Relaxed structures from a DFT study of gaseous BF3; name: boron trifluoride

They can include metastable forms and fragments. An ion may have rearranged or come apart. Learned potentials proposed many of the starting structures.

The cation of BF3 (1 B and 3 F atoms, charge +1, doublet), relaxed in ωB97X-D3(BJ):
4
pbc="F F F"
B 0.105 0.009 0.12
F -0.693 -0.99 -0.36
F -0.336 0.892 -0.825
F 0.924 0.088 1.065

The anion of BF3 (1 B and 3 F atoms, charge -1, doublet), relaxed in ωB97X-D3(BJ):
4
pbc="F F F"
B 0.231 0.075 -0.191
F -0.24 -1.18 -0.585
F -0.751 1.059 -0.325
F 0.761 0.046 1.101
